Relaxed surfaces of BFe2 (I4/mcm)

Miller indices refer to the conventional cell with roughly a = 5.1 Å, c = 4.2 Å. A slab's termination, or an adsorbate's site, needn't be the most stable one. Unless it was free, the lattice is the bulk crystal's, which may come from another functional.

A (101) slab (8 B and 16 Fe atoms, net moment 38.8 μB), relaxed in r2SCAN:
24
Lattice="4.1763 0 0 -1.075 4.0356 0 0 0 26.0758" pbc="T T F"
Fe 0.532 1.667 7.12
Fe 2.627 0.081 7.543
B -0.473 3.572 7.483
Fe 2.585 2.235 8.652
B 0.491 2.846 8.923
Fe 0.541 0.69 9.271
Fe 2.659 0.066 10.304
B 1.653 1.949 10.645
Fe -0.454 2.516 10.843
Fe 0.562 0.609 11.971
B 2.638 1.184 12.148
Fe 1.635 3.064 12.506
Fe -0.436 2.433 13.569
B 3.812 0.278 13.928
Fe 1.712 0.853 14.104
Fe 1.653 2.981 15.232
B -0.454 3.549 15.431
Fe 3.791 1.396 15.771
Fe 1.732 0.772 16.805
B 0.708 2.651 17.153
Fe 2.791 3.263 17.424
Fe -0.353 1.381 18.532
B 1.672 1.925 18.593
Fe 0.667 3.83 18.956

A (211) slab (12 B and 24 Fe atoms, net moment 57.8 μB), relaxed in r2SCAN:
36
Lattice="4.1763 0 0 -0.9512 6.5542 0 0 0 25.1686" pbc="T T F"
B 1.675 4.286 7.237
Fe 0.551 0.89 7.304
Fe -0.449 4.727 7.444
Fe 2.726 2.456 7.65
B 0.667 2.965 7.816
Fe 1.682 6.244 7.885
B 3.555 1.114 9.152
Fe 1.629 4.28 9.333
Fe 1.487 1.588 9.516
Fe -0.426 5.882 9.562
Fe 3.693 3.192 9.836
B 1.665 6.333 10.049
B 0.489 4.655 11.134
Fe 3.618 1.225 11.293
Fe 1.597 2.844 11.593
Fe 2.597 5.074 11.574
Fe 1.512 0.151 11.879
B 3.694 3.274 12.015
B 2.509 1.578 13.154
Fe 0.515 4.702 13.29
Fe 0.43 2.008 13.576
Fe 2.654 6.332 13.594
Fe 2.585 3.628 13.876
B 1.537 0.198 14.034
B -0.59 5.074 15.12
Fe 2.509 1.661 15.333
Fe 1.501 5.525 15.607
Fe 0.539 3.265 15.652
Fe 0.397 0.572 15.836
B 2.648 3.739 16.016
Fe -0.607 5.163 17.283
B 1.359 1.887 17.352
Fe 3.476 2.396 17.518
Fe 2.475 0.125 17.725
B 0.351 0.566 17.931
Fe 1.475 3.962 17.864

A (112) slab (12 B and 24 Fe atoms, net moment 57.4 μB), relaxed in r2SCAN:
36
Lattice="4.1763 0 0 0 7.1978 0 0 0 24.4928" pbc="T T F"
Fe 0.682 1.799 7.144
Fe 3.777 4.146 7.697
Fe 3.777 6.651 7.697
B 1.705 0.068 7.836
B 1.705 3.531 7.836
Fe 2.763 1.799 8.283
Fe 1.675 5.398 8.687
B 2.658 0.008 9.489
B 2.658 3.591 9.489
Fe 0.585 0.596 9.569
Fe 0.585 3.003 9.569
Fe 3.749 5.398 10.078
Fe 2.728 1.799 10.733
Fe 1.687 4.204 11.322
Fe 1.687 6.593 11.322
B 3.777 3.605 11.38
B 3.777 7.192 11.38
Fe 0.649 1.799 11.959
Fe 3.775 5.398 12.534
B 0.647 0.006 13.113
B 0.647 3.593 13.113
Fe 2.737 0.605 13.171
Fe 2.737 2.994 13.171
Fe 1.696 5.398 13.76
Fe 0.675 1.799 14.415
Fe 3.839 4.195 14.924
Fe 3.839 6.602 14.924
B 1.766 3.607 15.004
B 1.766 7.19 15.004
Fe 2.749 1.799 15.806
Fe 1.661 5.398 16.209
B 2.719 3.667 16.657
B 2.719 7.13 16.657
Fe 0.647 0.547 16.796
Fe 0.647 3.052 16.796
Fe 3.742 5.398 17.349

A (001) slab (10 B and 20 Fe atoms, net moment 48.2 μB), relaxed in r2SCAN with the first 12 atoms held:
30
Lattice="5.0896 0 0 0 5.0896 0 0 0 23.675" pbc="T T F"
B 0 0 10.248
B 2.545 2.545 10.248
Fe 1.692 0.852 11.308
Fe 4.237 1.692 11.308
Fe 0.852 3.397 11.308
Fe 3.397 4.237 11.308
B 0 0 12.367
B 2.545 2.545 12.367
Fe 3.397 0.852 13.427
Fe 0.852 1.692 13.427
Fe 4.237 3.397 13.427
Fe 1.692 4.237 13.427
Fe 1.668 0.877 7.089
Fe 4.213 1.668 7.089
Fe 0.877 3.421 7.089
Fe 3.421 4.213 7.089
B 0 0 8.138
B 2.545 2.545 8.138
Fe 3.401 0.856 9.195
Fe 0.856 1.688 9.195
Fe 4.233 3.401 9.195
Fe 1.688 4.233 9.195
B 0 0 14.401
B 2.545 2.545 14.401
Fe 1.682 0.863 15.579
Fe 4.227 1.682 15.579
Fe 0.863 3.408 15.579
Fe 3.408 4.227 15.579
B 0 0 16.241
B 2.545 2.545 16.241

A (110) slab (6 B and 12 Fe atoms, net moment 28.8 μB), relaxed in r2SCAN with the first 6 atoms held:
18
Lattice="4.1763 0 0 -2.0262 3.6518 0 0 0 23.7311" pbc="T T F"
Fe -0.476 2.739 10.669
B 0.538 0.913 11.263
B 1.613 2.739 11.263
Fe 2.626 0.913 11.857
Fe 0.563 2.127 13.062
Fe -1.514 3.35 13.062
Fe 2.626 0.913 7.144
B 0.538 0.913 7.716
B 1.613 2.739 7.716
Fe -0.476 2.739 8.216
Fe 3.652 0.308 9.487
Fe 1.599 1.518 9.487
Fe 2.626 0.913 14.244
B 0.538 0.913 14.837
B 1.613 2.739 14.837
Fe -0.476 2.739 15.606
Fe 3.658 0.305 16.586
Fe 1.593 1.521 16.586

A (312) slab (16 B and 32 Fe atoms, net moment 78.1 μB), relaxed in r2SCAN:
48
Lattice="4.1763 0 0 0.1238 10.2543 0 0 0 24.3932" pbc="T T F"
B 2.749 8.303 7.244
Fe 0.631 8.754 7.419
Fe 2.645 0.115 7.532
Fe 1.609 5.002 7.967
Fe 3.796 6.603 8.001
B 1.744 7.13 8.081
B 3.607 1.86 8.481
Fe 1.566 2.354 8.658
Fe 3.676 3.951 8.764
Fe 0.55 0.183 9.156
Fe 2.708 8.771 9.286
B 2.638 0.699 9.59
B 0.443 5.606 9.727
Fe 2.558 6.147 10.008
Fe 0.599 7.786 10.004
Fe 1.574 3.938 10.483
Fe 3.633 2.319 10.56
B 3.669 4.472 10.867
B 1.56 9.485 10.97
Fe 1.517 1.385 11.317
Fe 3.677 9.98 11.314
Fe 0.517 6.13 11.803
Fe 2.669 7.796 11.78
B 0.593 8.288 12.117
B 2.508 3.042 12.276
Fe 0.432 3.535 12.614
Fe 2.584 5.2 12.59
Fe 3.6 1.35 13.08
Fe 1.584 9.945 13.076
B 1.542 1.845 13.423
B 3.609 6.858 13.526
Fe 3.644 9.011 13.833
Fe 1.527 7.392 13.911
Fe 2.502 3.544 14.389
Fe 0.543 5.183 14.385
B 2.658 5.724 14.666
B 0.339 0.377 14.803
Fe 0.394 2.56 15.107
Fe 2.428 0.893 15.237
Fe 3.602 7.379 15.629
Fe 1.535 8.976 15.735
B 3.671 9.47 15.912
B 1.357 4.2 16.312
Fe 3.482 4.727 16.393
Fe 1.493 6.328 16.426
Fe 0.332 0.961 16.862
Fe 2.47 2.576 16.975
B 0.352 3.027 17.149

A (332) slab (20 B and 40 Fe atoms, net moment 96.4 μB), relaxed in r2SCAN:
60
Lattice="7.1978 0 0 0 7.3047 0 0 0 23.5456" pbc="T T F"
Fe 5.398 3.947 7.047
Fe 5.398 1.487 7.118
Fe 4.198 6.422 7.143
Fe 6.599 6.422 7.143
B 3.7 2.694 7.229
B 7.097 2.694 7.229
B 0.061 1.032 7.918
B 3.538 1.032 7.918
Fe 1.799 2.215 7.972
Fe 0.557 4.486 8.097
Fe 3.042 4.486 8.097
Fe 1.799 6.982 8.142
Fe 5.398 0.244 9.148
Fe 4.212 2.671 9.246
Fe 6.585 2.671 9.246
Fe 5.398 5.068 9.162
B 0.007 6.222 9.21
B 3.592 6.222 9.21
Fe 0.597 0.806 10.152
Fe 3.002 0.806 10.152
Fe 1.799 3.235 10.172
B 3.603 4.505 10.206
B 7.194 4.505 10.206
Fe 1.799 5.66 10.188
Fe 5.398 1.404 11.264
B 0 2.578 11.301
B 3.599 2.578 11.301
Fe 5.398 3.851 11.286
Fe 4.198 6.289 11.263
Fe 6.599 6.289 11.263
B 0 0.827 12.245
B 3.599 0.827 12.245
Fe 1.799 2 12.282
Fe 0.599 4.42 12.282
Fe 3 4.42 12.282
Fe 1.799 6.859 12.26
B 0.004 6.204 13.34
B 3.595 6.204 13.34
Fe 5.398 0.17 13.373
Fe 4.195 2.598 13.394
Fe 6.601 2.598 13.394
Fe 5.398 5.049 13.357
Fe 0.613 0.734 14.299
Fe 2.986 0.734 14.299
B 3.606 4.487 14.335
B 7.191 4.487 14.335
Fe 1.799 3.16 14.398
Fe 1.799 5.641 14.383
Fe 5.398 3.728 15.404
Fe 4.156 6.223 15.449
Fe 6.641 6.223 15.449
Fe 5.398 1.19 15.574
B 3.66 2.372 15.628
B 7.137 2.372 15.628
B 0.101 0.71 16.317
B 3.498 0.71 16.317
Fe 1.799 1.917 16.428
Fe 0.599 4.288 16.403
Fe 3 4.288 16.403
Fe 1.799 6.762 16.498

A (111) slab (32 B and 64 Fe atoms, net moment 155.4 μB), relaxed in r2SCAN:
96
Lattice="6.6229 0 0 1.1996 12.0846 0 0 0 25.1126" pbc="T T F"
Fe 7.171 8.966 7.113
Fe 1.9 10.931 7.107
Fe 5.824 11.241 7.507
Fe 1.79 5.268 7.613
B 4.539 1.234 7.911
B 6.521 4.46 7.939
B 1.738 7.373 7.887
B 3.838 10.478 7.871
Fe 2.57 0.469 7.994
Fe 6.434 6.561 8
Fe 6.523 0.733 8.396
Fe 1.313 2.826 8.449
Fe 3.78 6.744 8.381
Fe 5.145 8.861 8.459
Fe 5.291 3.026 8.746
Fe 2.569 9.072 8.744
B 3.355 2.183 8.862
B 5.157 5.178 9.001
B 7.175 8.207 9.134
B 2.495 11.279 9.171
Fe 3.201 4.285 9.332
Fe 7.132 10.372 9.34
Fe 4.599 0.593 9.891
Fe 0.54 4.668 9.869
Fe 1.89 6.645 9.879
Fe 4.475 10.7 9.859
Fe 1.941 0.987 10.229
Fe 5.812 6.951 10.247
B 0.021 0.007 10.436
B 3.896 6.018 10.416
B 1.796 3.136 10.6
B 5.775 9.12 10.552
Fe 6.481 2.188 10.697
Fe 3.79 8.22 10.703
Fe 3.818 2.511 11.119
Fe 5.176 4.49 11.183
Fe 1.141 8.548 11.17
Fe 2.481 10.533 11.207
Fe 6.441 10.888 11.64
Fe 2.524 4.851 11.65
B 4.493 9.95 11.836
B 5.124 0.978 11.934
B 0.556 3.921 11.862
B 2.426 7.004 11.959
Fe 3.174 0.044 12.1
Fe 7.098 6.089 12.109
Fe 0.528 0.377 12.516
Fe 4.444 6.406 12.509
Fe 1.867 2.37 12.604
Fe 5.782 8.399 12.596
Fe 5.836 2.687 13.003
Fe 3.137 8.733 13.013
B 3.885 1.772 13.153
B 1.187 7.798 13.179
B 5.755 4.855 13.25
B 3.017 10.911 13.276
Fe 3.787 3.925 13.462
Fe 1.07 9.973 13.473
Fe 5.169 0.228 13.942
Fe 1.134 4.286 13.929
Fe 5.029 10.328 13.906
Fe 2.493 6.266 13.994
Fe 2.521 0.556 14.41
Fe 6.452 6.588 14.416
B 4.514 5.641 14.512
B 1.735 11.741 14.56
B 2.414 2.758 14.697
B 6.29 8.77 14.676
Fe 0.499 1.826 14.866
Fe 4.369 7.789 14.884
Fe 4.421 2.132 15.234
Fe 5.77 4.108 15.244
Fe 1.711 8.184 15.222
Fe 3.035 10.161 15.254
Fe 3.11 4.492 15.781
Fe 7.001 10.489 15.772
B 5.015 9.582 15.942
B 5.759 0.569 15.978
B 1.153 3.598 16.112
B 2.955 6.593 16.251
Fe 1.019 5.75 16.366
Fe 4.941 11.789 16.368
Fe 2.53 2.033 16.731
Fe 4.998 5.95 16.664
Fe 6.41 8.044 16.716
Fe 2.365 12 16.654
Fe 6.5 2.216 17.113
Fe 3.741 8.308 17.119
B 4.573 1.403 17.225
B 6.413 4.317 17.173
B 1.771 7.542 17.201
B 3.672 10.383 17.242
Fe 4.521 3.509 17.5
Fe 1.686 9.62 17.606
Fe 5.61 9.93 18.006
Fe 6.962 11.895 17.999

A (321) slab (16 B and 32 Fe atoms, net moment 77.2 μB), relaxed in r2SCAN with the first 18 atoms held:
48
Lattice="4.1763 0 0 1.1989 9.8133 0 0 0 24.7435" pbc="T T F"
Fe 3.701 4.97 10.425
Fe 4.776 7.104 10.86
B 1.613 5.188 10.977
Fe 3.613 0.001 11.088
Fe 2.713 8.676 11.536
B 0.538 3.489 11.647
Fe 1.551 1.572 11.764
Fe 2.626 3.707 12.199
B 3.639 1.79 12.316
Fe 2.662 6.417 12.427
Fe 4.74 5.279 12.876
B 2.564 0.092 12.986
Fe 4.776 7.988 13.103
Fe 0.476 0.309 13.539
B 2.688 8.206 13.656
Fe 0.512 3.019 13.766
Fe 2.589 1.881 14.215
B 1.613 6.508 14.325
Fe 0.506 0.559 7.18
Fe 3.769 9.106 7.535
B 1.651 3.815 7.798
Fe 2.696 1.951 7.857
B 0.635 2.424 8.135
Fe 3.707 4.219 8.101
Fe 3.775 6.796 8.496
Fe 1.665 5.593 8.85
Fe 1.682 8.29 8.912
B 3.569 0.356 9.03
Fe 1.492 0.708 9.517
B 3.775 8.607 9.635
Fe 1.621 3.385 9.832
Fe 3.686 2.244 10.149
B 2.648 6.861 10.315
Fe 2.691 4.573 14.455
Fe 3.686 6.755 14.914
B 0.626 4.898 14.958
Fe 3.708 9.451 15.17
Fe 1.577 8.295 15.449
B 3.644 2.968 15.783
Fe 0.573 1.15 15.897
Fe 1.558 3.375 16.151
B 2.679 1.538 16.274
Fe 1.561 6.076 16.462
Fe 3.668 4.811 16.83
B 2.514 9.266 17.083
Fe 3.654 7.479 17.205
Fe 4.615 9.684 17.444
B 1.544 7.87 17.497

A (103) slab (16 B and 32 Fe atoms, net moment 77.2 μB), relaxed in r2SCAN:
48
Lattice="5.0896 0 0 -2.5448 7.923 0 0 0 24.5732" pbc="T T F"
Fe 1.635 0.765 7.195
Fe 4.26 1.589 7.411
B -0.006 5.008 7.487
Fe 0.903 3.229 7.745
Fe 3.393 4.032 7.989
B 2.528 7.65 8.052
Fe 1.648 5.766 8.358
Fe -0.913 6.487 8.513
B 2.559 2.141 8.582
Fe 3.346 0.22 9.127
B 0.006 4.587 9.275
Fe 0.869 1.089 9.398
Fe -0.858 2.689 9.822
B 2.55 7.09 9.875
Fe 1.704 3.502 10.02
Fe 3.392 5.18 10.445
B 2.554 1.595 10.627
Fe 0.874 5.968 10.668
B 0.001 4.068 11.222
Fe -0.842 7.59 11.155
Fe 4.252 0.493 11.392
Fe 0.85 2.151 11.859
B 2.542 6.494 11.959
Fe 3.41 2.963 12.074
Fe 1.68 4.578 12.499
B 2.548 1.048 12.614
Fe -0.85 5.391 12.714
Fe 0.838 7.048 13.181
B -0.001 3.474 13.351
Fe -1.702 7.875 13.418
Fe 4.216 1.573 13.905
B 2.535 5.947 13.946
Fe 1.697 2.362 14.129
Fe 3.385 4.04 14.553
B 2.54 0.452 14.698
Fe 0.858 4.853 14.751
Fe -0.869 6.453 15.175
B -0.006 2.954 15.299
Fe 1.744 7.322 15.447
B 2.531 5.4 15.991
Fe 0.913 1.054 16.06
Fe 3.442 1.775 16.216
B 0.016 7.815 16.521
Fe 1.696 3.51 16.584
Fe -0.903 4.313 16.828
B 0.006 2.533 17.086
Fe 0.829 5.952 17.163
Fe -1.635 6.777 17.378

A (310) slab (14 B and 28 Fe atoms, net moment 66.9 μB), relaxed in r2SCAN:
42
Lattice="4.2378 0 0 -2.1189 8.0473 0 0 0 24.3438" pbc="T T F"
Fe 2.119 5.047 7.066
Fe 2.119 7.757 7.106
B 0.859 1.653 7.475
B 3.379 1.653 7.475
Fe 0 3.58 7.637
Fe 0 6.128 7.709
Fe 2.119 0.345 8.513
Fe 2.119 2.911 8.583
B -1.166 4.82 8.979
B 1.166 4.82 8.979
Fe 2.119 6.747 9.216
Fe 0 1.318 9.375
Fe 0 3.515 10.265
Fe 0 6.127 10.276
B -0.934 8.028 10.541
B 0.934 8.028 10.541
Fe 2.119 1.914 10.831
Fe 2.119 4.541 10.877
Fe 0 1.289 11.89
Fe 2.119 6.732 11.873
B 0.968 3.219 12.172
B 3.27 3.219 12.172
Fe 0 5.149 12.454
Fe 0 7.753 12.47
Fe 2.119 1.897 13.467
Fe 2.119 4.524 13.513
B -1.185 6.457 13.803
B 1.185 6.457 13.803
Fe 0 0.311 14.067
Fe 0 2.923 14.078
Fe 0 5.12 14.969
Fe 0 7.738 15.128
B 1.166 1.618 15.365
B 3.072 1.618 15.365
Fe 2.119 3.527 15.761
Fe 2.119 6.092 15.831
Fe 0 0.31 16.635
Fe 0 2.857 16.707
B -0.859 4.785 16.869
B 0.859 4.785 16.869
Fe 0 6.729 17.238
Fe 2.119 1.391 17.278
